Relaxed structures: amorphous SiO2/HfO2 with an oxide layer of 75% Tb and 25% Po

Each slab has the added oxide between SiO2 below and HfO2 above. Learned potentials melted, quenched and relaxed it. DFT then relaxed only its middle, for up to 12 steps.

A slab (Hf24O109Po2Si24Tb6), relaxed in r2SCAN:
165
Lattice="10.5 0 0 0 10.5 0 0 0 30" pbc="T T F"
O 3.967 4.629 5.446
O 3.258 1.998 5.681
O 1.226 3.705 5.737
O 4.621 7.228 5.779
Si 2.859 3.557 6.041
O 6.643 5.344 6.109
Si 5.016 5.669 6.193
O 6.356 9.007 6.443
O 9.648 1.973 6.509
O 9.304 4.615 6.489
O 8.404 7.239 6.547
O 3.869 9.921 6.498
Si 10.417 3.417 6.72
Si 4.815 8.59 6.713
O 8.76 9.915 6.67
Si 3.644 0.997 6.928
Si 8.084 5.656 6.874
Si 7.81 8.662 7.075
Si 8.967 0.831 7.458
O 5.014 1.647 7.516
O 2.965 3.715 7.652
O 4.716 5.544 7.771
O 7.546 1.38 8.016
O 2.458 1.23 8.07
O 0.539 3.223 8.238
O 4.599 8.04 8.242
O 2.336 6.853 8.426
O 8.011 5.58 8.502
Si 2.073 2.758 8.604
Si 6.07 1.26 8.664
Si 3.93 6.607 8.668
O 7.625 8.585 8.708
O 9.85 0.458 8.752
O 5.637 10.237 9.032
O 10.43 6.488 9.226
O 0.984 8.976 9.318
Si 1.233 7.406 9.506
Si 9.085 5.755 9.677
O 5.987 2.321 9.89
Si 6.712 9.321 9.869
Si 0.138 10.185 9.966
O 2.21 3.038 10.191
O 9.386 4.24 10.187
O 4.147 5.984 10.162
O 1.302 0.701 10.542
O 5.917 8.163 10.729
O 7.425 10.26 10.919
O 8.497 6.498 11.009
O 1.682 7.152 11.039
Si 1.459 2.081 11.28
O 9.932 9.623 11.262
Si 6.233 2.642 11.452
Si 9.246 3.529 11.601
Si 4.514 5.338 11.563
O 5.721 4.245 11.651
O 7.845 2.784 11.822
O 0.03 2.595 11.873
Si 5.21 8.228 12.178
O 3.706 8.856 12.218
O 5.473 1.647 12.427
O 3.266 4.674 12.375
O 4.977 6.603 12.541
O 2.472 2.1 12.579
Si 8.959 6.329 12.552
O 9.443 4.746 12.761
Tb 8.403 9.47 12.75
O 9.982 7.466 13.027
Po 1.756 7.941 12.97
O 5.965 9.145 13.267
O 1.74 9.92 13.322
Tb 4.096 0.307 13.431
Si 2.887 3.488 13.419
O 7.628 6.539 13.462
O 4.044 2.967 14.414
O 1.702 3.964 14.406
Po 6.249 5.364 14.384
O 9.359 10.347 14.412
O 7.532 3.933 14.851
Tb 10.008 4.191 15.031
O 1.495 7.969 15.335
Tb 0.748 10.259 15.281
O 3.34 0.325 15.705
O 10.05 6.028 15.903
O 6.524 6.553 15.941
O 0.728 2.002 16.112
Tb 2.903 3.052 16.312
Tb 6.804 2.647 16.642
O 9.036 3.284 16.82
O 4.958 3.999 16.895
Hf 0.879 6.998 16.912
O 5.503 0.951 16.995
O 4.798 8.831 17.019
Si 4.291 10.378 16.995
O 9.067 0.792 17.246
Si 10.027 2.095 17.204
O 1.73 4.89 17.295
O 0.543 9.406 17.386
Hf 6.023 7.333 17.636
O 9.709 7.589 18.274
Hf 9.09 9.609 18.31
O 3.35 0.05 18.41
O 7.142 8.845 18.416
O 2.32 7.577 18.47
O 0.272 2.421 18.631
O 3.293 2.853 18.668
O 6.631 3.205 18.747
O 4.707 6.289 18.687
Hf 4.834 4.256 18.874
O 7.289 6.13 18.852
Hf 1.698 9.437 19.096
Hf 1.429 4.235 19.2
O 7.929 0.4 19.736
O 10.4 5.282 19.699
Hf 8.912 6.575 19.748
O 10.323 10.12 19.736
O 3.032 5.097 20.047
Hf 3.576 1.484 20.221
Hf 3.378 7.037 20.205
Hf 6.933 2.042 20.321
Hf 6.663 9.365 20.323
O 5.394 0.512 20.352
O 1.908 0.476 20.486
Hf 0.017 1.504 20.461
O 5.046 3.058 20.745
O 5.055 8.207 20.693
O 8.408 8.305 20.749
O 8.768 2.715 20.82
O 1.546 2.893 20.81
O 1.874 8.27 20.791
O 3.39 1.668 22.457
O 6.887 1.67 22.455
O 10.386 1.667 22.452
O 3.39 6.918 22.455
O 6.883 6.918 22.457
O 10.388 6.917 22.452
O 3.391 4.195 22.648
O 6.885 4.196 22.649
O 10.39 4.193 22.647
O 3.391 9.444 22.648
O 6.886 9.446 22.647
O 10.388 9.445 22.647
Hf 1.64 3.079 22.935
Hf 5.138 3.077 22.939
Hf 8.637 3.079 22.937
Hf 1.638 8.33 22.934
Hf 5.139 8.328 22.938
Hf 8.637 8.33 22.936
Hf 3.391 0.414 24.039
Hf 6.889 0.415 24.039
Hf 10.389 0.417 24.037
Hf 3.39 5.664 24.039
Hf 6.887 5.664 24.041
Hf 10.39 5.664 24.036
O 1.635 1.71 24.409
O 5.142 1.708 24.415
O 8.64 1.709 24.412
O 1.636 6.958 24.405
O 5.138 6.957 24.413
O 8.64 6.956 24.406
O 1.641 4.516 24.462
O 5.137 4.514 24.47
O 8.638 4.515 24.463
O 1.641 9.769 24.46
O 5.139 9.765 24.466
O 8.637 9.767 24.462

A slab (Hf24O109Po2Si24Tb6), relaxed in r2SCAN:
165
Lattice="10.5 0 0 0 10.5 0 0 0 30" pbc="T T F"
O 2.502 4.258 5.371
O 5.231 5.897 5.594
O 10.445 3.09 5.79
Si 3.899 4.96 6.021
O 7.493 2.953 6.215
O 4.702 3.563 6.349
O 7.966 6.501 6.25
Si 1.437 3.488 6.384
Si 9.06 3.06 6.73
Si 6.396 6.218 6.737
O 0.376 6.528 6.763
O 2.119 2.193 7.049
O 3.147 6.063 6.994
Si 6.14 3.351 7.098
Si 9.309 6.097 7.133
O 9.16 4.525 7.375
O 5.918 7.503 7.593
O 1.319 4.409 7.744
O 6.425 4.864 7.675
Si 1.668 5.991 7.684
O 9.197 1.808 7.764
O 5.834 2.175 8.167
O 5.696 10.062 8.332
O 3.481 0.656 8.413
Si 2.323 1.757 8.601
O 9.209 6.753 8.581
Si 5.029 0.92 8.832
Si 6.169 8.598 8.753
O 7.749 8.847 8.944
O 0.892 1.212 9.123
Si 9.854 1.72 9.246
O 1.892 6.64 9.163
O 2.96 2.845 9.644
Si 8.946 7.931 9.605
O 10.491 8.428 9.937
O 9.025 0.559 10.03
O 5.291 8.154 10.072
O 9.761 3.044 10.242
Si 1.399 7.666 10.306
O 5.01 1.334 10.406
O 2.642 8.703 10.521
Si 3.86 2.416 10.957
O 8.316 7.399 11.004
Si 4.126 8.42 11.18
Si 9.097 0.43 11.644
O 1.349 6.679 11.623
O 4.679 3.552 11.7
O 2.846 1.591 11.932
Si 9.542 3.219 11.875
O 0.161 0.347 12.06
O 4.54 9.674 12.082
O 8.085 9.78 12.142
O 8.544 1.878 12.214
O 3.878 7.135 12.184
Si 8.471 8.206 12.396
O 8.604 4.384 12.455
Tb 6.468 2.905 12.69
O 0.401 3.075 12.748
O 10.057 8.294 12.691
Si 2.42 6.821 12.835
Po 1.439 1.331 13.34
O 5.644 1.142 13.505
O 7.761 7.494 13.631
Si 4.767 10.316 13.556
O 1.935 8.133 13.719
O 2.394 5.573 13.874
Si 0.357 8.441 14.066
O 3.371 0.029 14.394
O 5.422 9.047 14.448
Tb 8.672 5.506 14.481
O 6.827 3.862 14.608
O 0.288 9.928 14.72
O 10.25 7.254 15.018
O 7.752 0.174 15.311
O 4.52 5.212 15.27
Si 2.951 5.518 15.422
O 0.963 2.084 15.712
Si 6.022 4.77 15.727
Po 7.152 8.848 15.658
O 7.03 6.025 15.853
O 2.692 6.951 16.139
Tb 3.644 9.014 16.069
O 9.949 4.452 16.187
O 2.125 4.402 16.316
Si 0.722 3.486 16.518
Hf 10.461 0.371 16.593
Tb 7.087 1.718 16.842
O 9.167 1.81 17.002
O 5.848 3.783 16.986
Tb 0.629 7.432 17.029
O 1.739 9.496 17.036
O 5.643 9.597 16.968
O 9.376 9.197 17.093
O 0.772 3.197 18.179
O 0.632 5.787 18.549
O 7.338 0.336 18.676
O 0.371 0.43 18.659
Tb 9.104 4.362 18.697
O 3.932 5.596 18.686
O 7.264 5.56 18.713
O 3.815 8.337 18.701
O 3.86 0.323 18.758
O 7.29 2.941 18.803
O 3.866 3.088 18.874
O 7.351 8.325 18.882
O 0.379 8.377 19.032
Hf 5.63 4.351 19.071
Hf 2.29 4.451 19.065
Hf 5.594 9.595 19.092
Hf 9.029 9.53 19.154
Hf 2.158 9.669 19.156
Hf 3.893 1.704 20.303
Hf 7.391 1.683 20.338
Hf 0.358 1.753 20.293
Hf 7.382 6.864 20.293
Hf 3.911 6.975 20.281
O 9.191 5.827 20.38
Hf 0.398 6.886 20.386
O 9.143 0.544 20.538
O 5.641 0.572 20.532
O 2.087 0.62 20.575
O 9.271 3.077 20.608
O 2.182 5.806 20.582
O 5.605 5.808 20.585
O 1.983 3.151 20.673
O 5.558 8.344 20.737
O 5.649 3.093 20.768
O 9.097 8.312 20.802
O 2.209 8.364 20.773
O 0.381 1.949 22.426
O 3.878 1.949 22.427
O 7.38 1.951 22.425
O 0.382 7.199 22.428
O 3.88 7.199 22.429
O 7.383 7.2 22.428
O 0.387 4.476 22.623
O 3.885 4.475 22.622
O 7.386 4.478 22.62
O 0.385 9.725 22.622
O 3.884 9.725 22.623
O 7.385 9.726 22.62
Hf 2.135 3.36 22.912
Hf 5.635 3.362 22.91
Hf 9.135 3.363 22.91
Hf 2.134 8.611 22.914
Hf 5.634 8.613 22.912
Hf 9.134 8.612 22.913
Hf 0.385 0.698 24.01
Hf 3.885 0.698 24.011
Hf 7.386 0.698 24.009
Hf 0.387 5.947 24.013
Hf 3.887 5.946 24.013
Hf 7.387 5.947 24.012
O 2.131 1.99 24.385
O 5.632 1.992 24.381
O 9.132 1.992 24.382
O 2.138 4.799 24.438
O 5.638 4.8 24.436
O 9.136 4.8 24.436
O 2.132 7.24 24.388
O 5.633 7.241 24.384
O 9.135 7.242 24.386
O 2.136 10.049 24.437
O 5.637 10.05 24.435
O 9.135 10.05 24.436

A slab (Hf24O109Po2Si24Tb6), relaxed in r2SCAN:
165
Lattice="10.5 0 0 0 10.5 0 0 0 29" pbc="T T F"
O 4.016 4.548 5.328
O 1.372 5.433 5.447
O 9.2 5.596 5.4
O 5.059 8.904 5.409
O 6.581 5.103 5.534
O 3.246 7.139 5.508
O 7.426 7.683 5.573
O 7.062 10.428 5.646
O 5.934 2.507 5.692
O 8.515 2.015 5.795
O 2.529 9.743 5.786
Si 2.9 5.617 5.915
O 0.161 3.307 5.968
Si 5.436 4.038 6
Si 7.759 6.128 5.982
O 0.315 0.647 6.098
Si 0.003 4.905 6.121
Si 3.629 8.592 6.08
Si 6.535 8.962 6.075
Si 7.073 1.446 6.226
Si 9.963 1.967 6.498
Si 1.467 10.311 6.871
O 2.956 5.472 7.541
O 5.168 4.098 7.615
O 7.894 6.068 7.593
O 0.84 8.974 7.59
O 10.377 5.223 7.72
O 3.792 8.636 7.715
O 6.391 8.9 7.714
O 7.075 1.338 7.844
O 2.117 0.875 7.945
O 9.82 1.981 8.118
O 5.305 6.587 8.074
Si 4.356 5.309 8.339
O 4.625 1.343 8.424
Si 5.158 8.145 8.457
Si 9.157 5.873 8.573
O 9.567 7.383 8.972
Si 0.02 8.693 8.959
Si 3.168 1.273 9.072
Si 6.124 1.656 9.174
O 9.689 10.045 9.274
Si 9.73 1.162 9.528
O 2.85 2.812 9.535
O 6.531 3.218 9.656
O 8.835 4.854 9.768
O 3.816 5.193 9.883
O 1.151 8.349 10.037
O 5.373 8.181 10.07
Po 1.981 4.435 10.186
O 6.493 5.785 10.195
O 2.915 0.307 10.37
O 0.613 1.499 10.374
Si 7.339 4.424 10.377
O 8.592 1.679 10.458
O 6.037 0.878 10.576
Si 6.011 7.043 11.124
Si 1.614 0.671 11.329
Si 1.107 8.297 11.67
O 7.691 4.176 11.928
O 4.781 6.453 11.998
O 2.635 7.93 12.007
O 7.197 7.483 12.105
O 0.951 9.903 12.066
Tb 7.419 1.94 12.221
O 2.015 4.227 12.167
O 0.028 7.266 12.197
O 2.269 1.686 12.396
Po 4.717 0.178 12.715
Tb 8.828 6.054 12.844
Si 3.812 7.35 12.934
O 5.311 2.528 12.996
Si 2.045 3.002 13.318
O 4.775 8.623 13.372
O 6.609 0.128 13.467
O 8.609 2.112 14.085
O 0.658 2.857 14.081
O 3.232 6.486 14.119
O 3.522 0.356 14.343
O 3.224 3.222 14.374
Si 4.891 3.234 14.42
O 8.323 7.027 14.598
Tb 6.866 8.551 14.569
O 9.395 4.663 14.672
Si 9.706 3.083 14.803
O 5.298 4.685 14.955
O 5.459 2.186 15.577
Tb 7.739 0.946 15.949
Hf 4.126 6.246 15.895
O 8.607 9.461 15.987
O 5.561 7.521 16.112
O 5.854 10.078 16.122
Hf 4.209 0.6 16.165
O 9.595 2.553 16.344
Tb 9.055 6.182 16.406
O 2.825 7.543 16.655
O 3.854 1.88 17.624
O 3.992 5.098 17.575
O 0.104 7.51 17.56
O 10.414 4.849 17.716
O 7.574 4.905 17.72
O 7.345 2.229 17.792
O 7.549 7.572 17.766
O 3.759 9.792 17.77
O 0.407 10.096 17.826
Tb 5.452 3.404 17.89
Hf 5.813 8.771 17.921
Hf 1.9 8.6 17.988
O 7.395 10.145 18.043
Hf 9.128 8.924 18.072
Hf 9.018 3.443 18.176
O 5.39 7.18 19.131
O 2.106 7.149 19.323
Hf 3.738 0.79 19.406
O 9.272 1.89 19.417
Hf 3.727 5.832 19.437
Hf 0.333 5.961 19.359
Hf 7.306 6.127 19.377
Hf 0.469 0.741 19.52
Hf 7.231 0.935 19.519
O 2.047 1.846 19.532
O 5.485 1.933 19.627
O 9.121 7.12 19.566
O 5.581 4.705 19.814
O 2.101 9.792 19.848
O 5.603 9.877 19.785
O 9.026 4.59 19.899
O 2.061 4.724 19.894
O 9.15 9.867 19.888
O 0.331 0.514 21.534
O 3.832 0.515 21.532
O 7.335 0.514 21.529
O 0.333 5.763 21.518
O 3.833 5.763 21.52
O 7.335 5.764 21.519
O 0.332 3.236 21.72
O 3.833 3.234 21.719
O 7.331 3.235 21.72
O 0.333 8.488 21.724
O 3.833 8.489 21.724
O 7.332 8.488 21.723
Hf 2.083 4.349 22.001
Hf 5.582 4.348 22.003
Hf 9.081 4.35 22.001
Hf 2.083 9.602 22.016
Hf 5.584 9.601 22.014
Hf 9.083 9.602 22.015
Hf 0.331 1.767 23.115
Hf 3.833 1.765 23.114
Hf 7.332 1.763 23.113
Hf 0.332 7.009 23.106
Hf 3.832 7.01 23.106
Hf 7.332 7.011 23.106
O 2.084 0.469 23.491
O 5.587 0.467 23.488
O 9.081 0.468 23.49
O 2.083 2.911 23.53
O 5.581 2.909 23.534
O 9.08 2.911 23.532
O 2.082 5.714 23.476
O 5.584 5.714 23.476
O 9.085 5.715 23.476
O 2.083 8.155 23.535
O 5.581 8.155 23.536
O 9.08 8.155 23.534

A slab (Hf24O109Po2Si24Tb6), relaxed in r2SCAN:
165
Lattice="10.5 0 0 0 10.5 0 0 0 29" pbc="T T F"
O 6.726 3.791 5.112
O 4.233 2.712 5.182
O 1.91 1.123 5.572
O 9.252 4.657 5.608
Si 5.255 3.833 5.797
O 4.84 5.424 5.776
O 0.233 6.815 5.925
O 0.331 9.541 5.947
Si 3.357 1.663 6.098
Si 7.985 3.82 6.14
O 4.16 0.255 6.326
O 8.543 8.26 6.401
O 8.288 2.269 6.459
Si 10.364 5.351 6.564
Si 10.164 8.204 6.56
Si 1.011 0.326 6.673
O 1.026 4.237 6.707
O 6.202 9.382 6.8
O 4.175 7.852 6.932
Si 4.406 6.244 7.142
Si 4.647 9.438 7.179
O 10.489 1.35 7.378
O 2.946 2.609 7.379
O 5.408 3.419 7.394
O 7.623 4.59 7.53
O 3.037 5.492 7.532
Si 7.622 9.087 7.454
Si 8.918 1.454 7.697
Si 2.288 4.052 7.708
O 8.337 10.475 7.79
O 1.908 10.267 7.897
O 9.9 5.67 8.096
O 10.433 8.205 8.174
Si 6.268 4.406 8.383
O 5.475 5.844 8.35
O 4.267 9.809 8.72
O 7.386 8.302 8.839
O 8.599 2.178 9.094
Si 10.288 6.881 9.102
Si 2.714 10.047 9.242
O 1.803 3.947 9.261
O 6.752 3.804 9.851
O 1.171 6.6 9.89
O 2.352 8.757 10.057
O 2.165 0.775 10.166
O 9.158 7.081 10.243
Si 8.288 3.171 10.315
Si 7.697 7.757 10.298
O 3.956 3.397 10.577
O 6.544 6.672 10.667
Si 2.435 3.828 10.752
Si 2.254 7.346 10.839
O 9.334 4.128 10.933
O 3.835 6.895 10.874
O 7.604 8.94 11.369
Si 1.365 1.106 11.539
O 7.77 2.127 11.598
Si 5.242 6.584 11.601
O 1.691 2.676 11.705
O 2.099 5.11 11.748
O 10.23 1.081 11.775
Tb 5.548 3.121 11.888
O 1.661 7.851 12.278
O 5.233 5.18 12.393
O 1.989 0.071 12.62
Si 8.91 1.492 12.655
O 5.504 7.59 12.904
Po 0.441 4.524 13.06
Hf 6.973 9.133 13.222
Si 1.805 9.111 13.295
O 8.351 0.214 13.473
O 5.03 2.581 13.838
O 9.192 2.643 13.824
O 5.509 10.191 13.921
O 10.313 6.05 14.197
O 3.074 8.727 14.261
O 0.606 9.15 14.386
O 1.571 3.773 14.511
Po 4.956 6.166 14.569
O 7.912 8.264 14.676
O 6.809 5.645 14.837
Si 5.498 2.551 15.352
O 7.127 2.452 15.454
Si 8.745 2.626 15.471
Hf 4.459 9.76 15.498
Tb 9.222 9.761 15.545
Tb 8.708 6.283 15.622
O 2.705 6.357 15.699
O 5.059 7.835 15.881
Hf 1.757 8.046 15.947
O 4.918 1.204 16.136
O 9.518 1.359 16.12
O 4.841 3.922 16.072
O 9.077 4.038 16.215
O 2.594 10.159 16.296
Tb 2.279 4.324 16.469
O 10.261 7.96 16.465
O 0.736 3.056 17.518
Tb 1.396 1.038 17.581
O 8.209 9.238 17.698
O 0.87 5.739 17.774
O 5.331 9.607 17.831
O 3.449 2.623 17.935
O 2.342 8.072 17.855
O 6.095 5.794 17.969
O 8.8 6.201 18.04
O 6.159 2.387 18.129
Hf 4.985 4.088 18.209
Hf 9.975 4.378 18.238
Tb 4.536 7.426 18.17
Hf 4.625 0.965 18.281
O 3.422 5.326 18.449
Hf 9.717 8.107 18.445
O 0.404 9.851 18.645
O 2.905 0.32 19.152
O 8.329 4.04 19.445
Hf 7.076 9.494 19.415
Hf 1.851 5.981 19.578
Hf 7.303 6.037 19.566
O 8.286 0.642 19.675
Hf 7.324 2.317 19.741
Hf 2.07 9.104 19.656
O 5.891 7.674 19.914
O 8.327 7.876 19.905
O 5.707 0.685 20.023
O 0.508 4.458 20.02
O 0.536 7.582 20.003
O 5.778 4.187 20.072
O 3.202 7.533 20.085
O 1.653 2.439 21.696
O 6.903 2.441 21.695
O 1.65 5.929 21.697
O 6.902 5.931 21.697
O 1.649 9.43 21.693
O 6.898 9.435 21.692
O 4.375 2.431 21.896
O 9.624 2.433 21.89
O 4.373 5.929 21.896
O 9.623 5.932 21.893
O 4.37 9.427 21.89
O 9.622 9.433 21.884
Hf 0.236 0.683 22.175
Hf 5.484 0.679 22.177
Hf 0.239 4.182 22.18
Hf 5.489 4.181 22.183
Hf 0.235 7.682 22.176
Hf 5.484 7.679 22.179
Hf 2.9 2.429 23.283
Hf 8.151 2.431 23.279
Hf 2.899 5.927 23.285
Hf 8.151 5.932 23.282
Hf 2.898 9.425 23.28
Hf 8.15 9.431 23.275
O 1.602 0.683 23.649
O 6.853 0.685 23.649
O 4.043 0.674 23.703
O 9.295 0.679 23.7
O 1.606 4.182 23.657
O 4.048 4.177 23.709
O 6.857 4.184 23.659
O 9.298 4.18 23.703
O 1.602 7.679 23.652
O 4.044 7.679 23.707
O 6.854 7.686 23.65
O 9.295 7.685 23.701

A slab (Hf24O109Po2Si24Tb6), relaxed in r2SCAN:
165
Lattice="10.5 0 0 0 10.5 0 0 0 30" pbc="T T F"
O 2.177 1.953 5.292
O 4.917 3.121 5.554
O 10.025 1.533 5.71
O 7.594 2.522 5.806
O 1.139 9.95 5.812
O 7.888 10.375 5.939
Si 1.027 1.058 6.07
Si 3.613 2.255 6.065
O 4.228 0.771 6.239
O 7.317 7.693 6.336
Si 8.544 1.323 6.355
Si 6.32 3.353 6.391
O 6.665 4.953 6.399
O 0.892 7.412 6.551
O 9.104 5.886 6.672
O 3.289 8.769 6.69
O 0.946 4.78 6.893
Si 1.653 8.799 6.859
Si 7.343 9.203 6.939
Si 7.544 6.204 6.979
Si 0.102 6.146 7.2
Si 4.272 9.977 7.209
O 5.803 9.532 7.331
O 3.107 3.1 7.365
O 1.308 1.248 7.676
O 6.145 2.661 7.87
Si 2.081 4.221 7.9
O 8.712 1.345 7.999
O 8.376 9.32 8.219
O 3.034 5.487 8.256
O 1.35 9.315 8.401
O 3.615 0.023 8.594
O 7.179 6.339 8.558
Si 2.012 0.276 8.787
O 10.498 6.438 8.78
Si 8.544 0.18 9.123
O 1.486 3.613 9.291
O 4.822 7.031 9.326
Si 5.713 3.004 9.407
O 4.885 4.376 9.492
Si 3.922 5.713 9.567
O 7.078 0.389 9.827
Si 6.357 6.912 9.804
O 8.834 4.995 10.099
O 4.664 2.01 10.177
O 6.853 8.343 10.242
O 9.626 0.27 10.306
O 2.236 0.7 10.346
Si 10.054 6.051 10.289
O 6.894 3.309 10.492
O 4.778 9.908 10.723
Si 3.848 0.732 10.815
Si 6.392 9.776 10.805
Si 1.12 3.647 10.891
O 3.359 5.692 11.038
O 6.534 5.855 11.045
Si 7.652 4.635 11.109
O 9.685 7.375 11.111
O 10.414 2.598 11.179
O 0.607 5.181 11.164
Si 9.728 1.222 11.688
O 2.255 3.313 11.949
Tb 4.244 3.949 12.043
O 8.285 1.77 12.26
O 6.932 9.866 12.283
O 3.843 1.059 12.415
Po 0.193 8.547 12.56
O 8.073 4.567 12.658
O 10.424 0.3 12.788
O 2.789 9.071 12.962
O 4.592 5.28 13.626
Si 3.512 10.402 13.557
Si 7.722 2.151 13.722
O 8.95 8.521 13.666
O 6.308 2.942 13.955
O 0.575 7.125 14.007
Tb 3.967 7.364 14.02
O 6.139 7.433 14.232
Hf 6.91 9.278 14.161
Po 10.143 4.556 14.311
Tb 6.678 5.28 14.33
O 4.888 9.827 14.258
O 7.488 0.792 14.595
O 8.958 2.835 14.646
O 2.604 0.695 14.657
O 8.863 5.84 15.146
Hf 9.607 7.82 15.573
O 2.788 8.543 15.776
O 0.23 9.469 15.819
O 8.015 9.043 15.915
O 3.416 6.116 16.034
O 0.479 4.199 16.101
Tb 9.088 0.535 16.171
Tb 5.724 2.453 16.295
Hf 2.019 10.331 16.328
O 6.693 4.489 16.395
O 0.777 6.84 16.547
Si 2.35 7.2 16.537
O 4.097 3.704 16.98
O 3.676 1.037 17.108
O 0.623 1.215 17.111
Tb 2.097 2.973 17.121
O 7.343 1.37 17.273
O 9.103 7.153 17.816
O 5.66 6.862 17.93
Hf 7.235 5.339 18.133
Hf 4.057 5.402 18.073
Hf 0.135 5.555 18.077
O 2.68 7.324 18.106
O 9.043 4.52 18.417
O 2.023 4.765 18.353
O 9.206 10.054 18.407
O 2.063 9.939 18.476
O 5.708 4.469 18.984
Hf 3.776 0.7 19.112
Hf 7.544 0.747 19.131
Hf 0.357 0.598 19.163
O 2.135 2.009 19.247
O 5.598 1.575 19.273
O 9.224 1.894 19.414
Hf 9.075 8.168 19.565
O 7.182 9.225 19.64
Hf 5.647 7.856 19.68
O 0.405 6.608 19.822
Hf 2.18 8.223 19.789
O 4.103 9.234 19.773
O 7.458 6.616 19.925
O 3.949 6.511 19.979
O 0.352 9.171 20.088
O 0.41 3.92 20.822
O 3.884 3.879 20.85
O 7.448 3.894 20.877
O 0.496 1.341 21.091
O 3.805 1.367 21.081
O 7.397 1.399 21.1
Hf 5.663 2.935 21.163
Hf 2.151 2.917 21.275
Hf 9.174 2.917 21.27
O 2.151 7.354 21.674
O 5.653 7.354 21.669
O 9.165 7.35 21.673
Hf 0.422 5.817 21.873
Hf 3.922 5.82 21.871
Hf 7.427 5.818 21.871
O 5.661 9.926 22.339
O 2.171 4.831 22.37
O 5.672 4.834 22.368
O 9.171 4.827 22.378
O 2.156 9.925 22.351
O 9.156 9.921 22.354
Hf 0.401 0.523 22.898
Hf 3.903 0.526 22.888
Hf 7.404 0.525 22.9
O 2.161 1.861 23.053
O 5.66 1.861 23.055
O 9.162 1.857 23.071
Hf 2.158 8.257 23.48
Hf 5.659 8.262 23.475
Hf 9.162 8.253 23.481
O 0.412 7.002 23.618
O 3.912 7.006 23.612
O 7.412 7.008 23.609
O 0.408 9.443 24.2
O 3.914 9.448 24.191
O 7.402 9.446 24.2
